Relaxed structures: Fm-3m TiN(100) on Fdd2 Sr3As4(010)

10 cells of TiN(100) on 2 of Sr3As4(010), with [011] along [001]; the film is strained by +0.0% and −0.6% in the plane and +0.3% along its normal. The learned potential PET-MAD placed the film on the substrate, for up to three pairs of terminations. DFT then relaxed up to 6 Å on each side of the interface, with the rest of the substrate held and the rest of the film rigid, and the same atoms of each slab alone.

The strained slab of Fm-3m TiN(100) alone (60 N and 60 Ti atoms), relaxed in r2SCAN+rVV10:
120
Lattice="5.9836 0 0 0 14.8715 0 0 0 24" pbc="T T F"
N 0.614 1.433 6.674
N 3.606 1.432 6.675
N 0.614 4.407 6.675
N 3.606 4.407 6.674
N 0.614 7.381 6.675
N 3.606 7.381 6.674
N 0.614 10.355 6.674
N 3.606 10.355 6.674
N 0.614 13.33 6.674
N 3.606 13.33 6.675
Ti 2.11 2.92 6.849
Ti 5.102 2.92 6.849
Ti 2.11 5.894 6.849
Ti 5.102 5.894 6.849
Ti 2.11 8.868 6.849
Ti 5.102 8.868 6.849
Ti 2.11 11.843 6.849
Ti 5.102 11.842 6.849
Ti 2.11 14.817 6.849
Ti 5.102 14.817 6.849
N 2.11 2.92 8.822
N 5.102 2.92 8.822
N 2.11 5.894 8.822
N 5.102 5.894 8.822
N 2.11 8.868 8.822
N 5.102 8.868 8.822
N 2.11 11.843 8.822
N 5.102 11.843 8.822
N 2.11 14.817 8.822
N 5.102 14.817 8.822
Ti 0.614 1.433 8.866
Ti 3.606 1.433 8.866
Ti 0.614 4.407 8.866
Ti 3.606 4.407 8.866
Ti 0.614 7.381 8.866
Ti 3.606 7.381 8.866
Ti 0.614 10.355 8.866
Ti 3.606 10.355 8.866
Ti 0.614 13.33 8.866
Ti 3.606 13.33 8.866
Ti 2.11 2.92 10.912
Ti 5.102 2.92 10.912
Ti 2.11 5.894 10.912
Ti 5.102 5.894 10.912
Ti 2.11 8.868 10.912
Ti 5.102 8.868 10.912
Ti 2.11 11.843 10.912
Ti 5.102 11.843 10.912
Ti 2.11 14.817 10.912
Ti 5.102 14.817 10.912
N 0.614 1.433 10.973
N 3.606 1.433 10.973
N 0.614 4.407 10.973
N 3.606 4.407 10.973
N 0.614 7.381 10.973
N 3.606 7.381 10.973
N 0.614 10.355 10.973
N 3.606 10.355 10.973
N 0.614 13.33 10.973
N 3.606 13.33 10.973
N 2.111 2.919 13.046
N 5.103 2.919 13.046
N 2.111 5.894 13.046
N 5.103 5.894 13.046
N 2.111 8.868 13.046
N 5.103 8.868 13.046
N 2.111 11.842 13.046
N 5.103 11.842 13.046
N 2.111 14.817 13.046
N 5.103 14.817 13.046
Ti 0.613 1.433 13.076
Ti 3.605 1.433 13.076
Ti 0.613 4.408 13.076
Ti 3.605 4.408 13.076
Ti 0.613 7.382 13.076
Ti 3.605 7.382 13.076
Ti 0.613 10.356 13.076
Ti 3.605 10.356 13.076
Ti 0.613 13.331 13.076
Ti 3.605 13.331 13.076
N 0.616 1.432 15.178
N 3.608 1.432 15.178
Ti 2.11 2.919 15.158
Ti 5.102 2.919 15.158
N 0.616 4.406 15.178
N 3.608 4.406 15.178
Ti 2.11 5.893 15.158
Ti 5.102 5.893 15.158
N 0.616 7.381 15.178
N 3.608 7.381 15.178
Ti 2.11 8.867 15.158
Ti 5.102 8.867 15.158
N 0.616 10.355 15.178
N 3.608 10.355 15.178
Ti 2.11 11.842 15.158
Ti 5.102 11.842 15.158
N 0.616 13.329 15.178
N 3.608 13.329 15.178
Ti 2.11 14.816 15.158
Ti 5.102 14.816 15.158
Ti 0.616 1.431 17.163
Ti 3.608 1.431 17.163
Ti 0.616 4.405 17.163
Ti 3.608 4.405 17.163
Ti 0.616 7.38 17.163
Ti 3.608 7.38 17.163
Ti 0.616 10.354 17.163
Ti 3.608 10.354 17.163
Ti 0.616 13.328 17.163
Ti 3.608 13.328 17.163
N 2.113 2.92 17.348
N 5.105 2.92 17.348
N 2.113 5.895 17.348
N 5.105 5.895 17.348
N 2.113 8.869 17.348
N 5.105 8.869 17.348
N 2.113 11.843 17.348
N 5.105 11.843 17.348
N 2.113 14.818 17.348
N 5.105 14.818 17.348
